Relaxed structures: P63/mmc TaS2(0001) on Fm-3m Cu(111)

4 cells of TaS2(0001) on 7 of Cu(111), with [2-1-10] along [2-31]; the film is strained by +0.5% and +0.5% in the plane and −0.4% along its normal. The learned potential PET-MAD placed the film on the substrate, for up to three pairs of terminations. DFT then relaxed up to 6 Å on each side of the interface, with the rest of the substrate held and the rest of the film rigid, and the same atoms of each slab alone.

The strained slab of P63/mmc TaS2(0001) alone (16 S and 8 Ta atoms), relaxed in r2SCAN+rVV10:
24
Lattice="-1.262 6.5574 0 -5.0479 -4.3716 0 0 0 22.4" pbc="T T F"
S -4.38 -1.02 6.615
S -1.856 1.166 6.617
S -5.01 2.26 6.616
S -2.487 4.445 6.616
Ta -3.119 -2.48 8.169
Ta -0.594 -0.296 8.169
Ta -3.751 0.797 8.169
Ta -1.224 2.986 8.169
S -4.379 -1.021 9.715
S -1.856 1.165 9.712
S -5.01 2.258 9.714
S -2.487 4.443 9.714
S -5.013 -2.844 12.681
S -2.489 -0.658 12.681
S -5.644 0.435 12.681
S -3.12 2.621 12.681
Ta -3.121 -2.483 14.221
Ta -0.597 -0.297 14.221
Ta -3.752 0.796 14.221
Ta -1.228 2.981 14.221
S -5.016 -2.847 15.777
S -2.493 -0.661 15.777
S -5.647 0.432 15.777
S -3.124 2.618 15.777
